Relaxed surfaces of NbO2 (I41/a)

Miller indices refer to the conventional cell with roughly a = 13.7 Å, c = 6.0 Å. A slab's termination, or an adsorbate's site, needn't be the most stable one. Unless it was free, the lattice is the bulk crystal's, which may come from another functional.

A (100) slab with C added as an adsorbate (CNb32O64), relaxed in RPBE with the first 72 atoms held:
97
Lattice="6.0763 0 0 0 13.8956 0 0 0 28.2881" pbc="T T F"
O 2.97 1.747 6.25
O 5.966 1.73 6.236
O 0.11 8.678 6.236
O 3.106 8.695 6.25
Nb 1.369 1.599 7.33
Nb 4.708 8.547 7.33
O 1.501 3.768 7.429
O 4.557 6.534 7.443
O 4.575 10.716 7.429
O 1.519 13.482 7.443
Nb 4.391 1.894 7.5
O 4.583 3.897 7.451
O 1.504 6.666 7.458
Nb 1.686 8.842 7.5
O 1.493 10.845 7.451
O 4.572 13.614 7.458
Nb 2.897 5.212 7.8
Nb 3.18 12.16 7.8
Nb 0.134 5.221 7.943
Nb 5.942 12.169 7.943
O 3.03 1.748 8.921
O 6.074 1.753 8.889
O 0.002 8.701 8.889
O 3.046 8.696 8.921
O 3.061 5.197 9.674
O 3.015 12.145 9.674
O 0.016 5.207 9.775
O 6.06 12.155 9.775
Nb 0.161 1.736 10.919
Nb 5.916 8.684 10.919
O 4.56 0.339 11.048
O 1.517 7.287 11.048
O 1.455 0.182 11.058
Nb 2.899 1.729 11.132
O 4.567 3.126 11.057
O 1.47 3.291 11.065
O 4.621 7.13 11.058
Nb 3.178 8.677 11.132
O 1.51 10.074 11.057
O 4.606 10.239 11.065
Nb 4.4 5.098 11.29
Nb 1.713 5.314 11.29
Nb 1.677 12.046 11.29
Nb 4.364 12.261 11.29
O 0.035 5.209 12.69
O 6.042 12.157 12.69
O 3.071 5.203 12.819
O 3.006 12.151 12.819
O 6.044 1.745 12.969
O 0.032 8.692 12.969
O 3.003 1.738 13.098
O 3.073 8.686 13.098
Nb 1.326 1.634 14.498
Nb 4.715 1.85 14.498
Nb 4.751 8.582 14.498
Nb 1.361 8.797 14.498
O 1.568 3.657 14.723
O 4.548 3.822 14.731
Nb 0.139 5.219 14.657
O 4.555 6.609 14.74
O 1.583 6.766 14.731
O 4.508 10.605 14.723
O 1.529 10.769 14.731
Nb 5.937 12.166 14.657
O 1.521 13.556 14.74
O 4.494 13.713 14.731
Nb 2.878 5.212 14.869
Nb 3.199 12.16 14.869
O 3.022 1.741 16.013
O 3.054 8.689 16.013
O 6.053 1.751 16.114
O 0.023 8.699 16.114
O 0.009 12.157 16.843
O 0.085 5.089 16.864
O 3.009 5.081 16.862
O 3.012 12.174 16.892
O 4.573 7.089 17.525
Nb 2.922 1.719 17.851
Nb 3.16 8.686 17.913
Nb 0.102 1.728 17.986
Nb 5.904 8.687 18.066
O 4.56 0.396 18.349
Nb 1.554 5.317 18.318
O 1.501 7.295 18.301
O 4.545 10.205 18.311
Nb 1.281 11.997 18.306
O 1.519 0.299 18.365
O 4.543 3.018 18.386
O 1.524 3.096 18.407
Nb 4.628 5.181 18.392
O 1.534 10.029 18.39
Nb 4.326 12.271 18.444
C 4.516 7.367 18.973
O 0.076 5.099 19.52
O 3.026 5.09 19.481
O 5.963 12.168 19.538
O 2.889 12.177 19.567
